Relaxed structures: InP/In0.625Ga0.375P on In0.625Ga0.375P(110)

Each layer is strained to the substrate's lattice, and an alloy is one quasirandom cell.

Bulk InP, strained in its (110) plane (InP), relaxed in r2SCAN+rVV10:
{"group": "Imm2", "cell": {"a": 4.042, "b": 4.256, "c": 5.716}, "sites": [["In", "2a", 0, 0, 0.005], ["P", "2b", 0, 0.5, 0.245]]}

A superlattice of the two layers (12 Ga, 52 In and 64 P atoms), relaxed in r2SCAN:
128
Lattice="8.0836 0 0 0 11.432 0 0 0 33.1877" pbc="T T T"
In 0 5.803 1.018
In 4.042 5.807 1.033
P 2.023 9.858 0.957
P 6.061 9.858 0.957
In 0 11.367 1.048
In 4.042 11.37 1.004
P 2.027 4.313 1.098
P 6.057 4.313 1.098
P 4.042 1.351 3.121
P 0 1.351 3.156
In 2.021 2.854 3.166
In 6.063 2.854 3.166
P 0 7.109 3.185
P 4.042 7.117 3.196
In 2.019 8.59 3.16
In 6.064 8.59 3.16
In 0 0.017 5.306
In 4.042 0.017 5.28
P 2.022 4.221 5.297
P 6.062 4.221 5.297
In 0 5.708 5.29
In 4.042 5.711 5.3
P 2.021 9.965 5.286
P 6.063 9.965 5.286
P 0 1.384 7.434
P 4.042 1.379 7.416
In 2.023 2.865 7.43
In 6.061 2.865 7.43
P 0 7.092 7.411
P 4.042 7.088 7.429
In 2.023 8.578 7.408
In 6.061 8.578 7.408
In 4.042 0.002 9.54
In 0 5.727 9.544
P 2.022 9.948 9.54
P 6.062 9.948 9.54
In 0 0 9.551
P 2.022 4.242 9.552
P 6.062 4.242 9.552
In 4.042 5.729 9.572
P 0 1.367 11.682
P 4.042 1.37 11.672
In 2.021 2.857 11.668
In 6.062 2.857 11.668
P 0 7.104 11.667
P 4.042 7.101 11.708
In 2.022 8.586 11.675
In 6.061 8.586 11.675
In 0 0.001 13.817
In 4.042 0.001 13.803
P 2.024 4.249 13.78
P 6.06 4.249 13.78
In 0 5.727 13.789
In 4.042 5.734 13.849
P 2.025 9.941 13.816
P 6.058 9.941 13.816
P 0 1.432 15.91
P 4.042 1.384 15.923
In 2.042 2.896 15.911
In 6.041 2.896 15.911
P 0 7.095 15.919
In 2.041 8.552 15.938
In 6.042 8.552 15.938
P 4.042 7.023 16.055
In 0 0.032 18.008
P 2.127 4.327 18.002
P 5.957 4.327 18.002
In 0 5.711 18.04
Ga 4.042 5.701 18.035
P 2.019 9.973 18.032
P 6.065 9.973 18.032
In 4.042 0.027 18.062
P 0 1.473 20.084
In 2.06 2.932 20.124
In 6.024 2.932 20.124
P 4.042 6.981 20.053
In 2.061 8.539 20.112
In 6.023 8.539 20.112
P 4.042 1.353 20.236
P 0 7.099 20.163
P 2.02 4.523 22.11
P 6.064 4.523 22.11
Ga 0 5.821 22.13
Ga 4.042 5.803 22.122
In 0 11.39 22.118
P 2.129 9.983 22.203
P 5.955 9.983 22.203
Ga 4.042 11.383 22.155
P 4.042 1.382 24.022
P 0 7.274 24.016
P 0 1.5 24.109
In 2.058 2.938 24.078
In 6.026 2.938 24.078
P 4.042 7.167 24.112
Ga 2.055 8.546 24.092
Ga 6.029 8.546 24.092
P 2.019 9.88 26.048
P 6.064 9.88 26.048
P 2.132 4.395 26.134
P 5.952 4.395 26.134
In 0 5.787 26.105
Ga 4.042 5.777 26.094
In 0 11.402 26.105
In 4.042 11.395 26.123
P 4.042 6.997 28.136
P 0 1.462 28.157
In 2.06 2.936 28.215
In 6.023 2.936 28.215
In 2.057 8.542 28.199
In 6.027 8.542 28.199
P 4.042 1.335 28.283
P 0 7.101 28.275
P 2.021 4.505 30.225
P 6.063 4.505 30.225
Ga 0 5.805 30.229
Ga 4.042 5.793 30.18
In 0 11.413 30.209
Ga 4.042 11.402 30.229
P 2.121 10.011 30.271
P 5.963 10.011 30.271
P 4.042 1.383 32.109
P 4.042 7.236 32.09
P 0 7.274 32.102
P 0 1.464 32.232
In 2.042 2.916 32.195
In 6.041 2.916 32.195
Ga 2.04 8.57 32.154
Ga 6.043 8.57 32.154
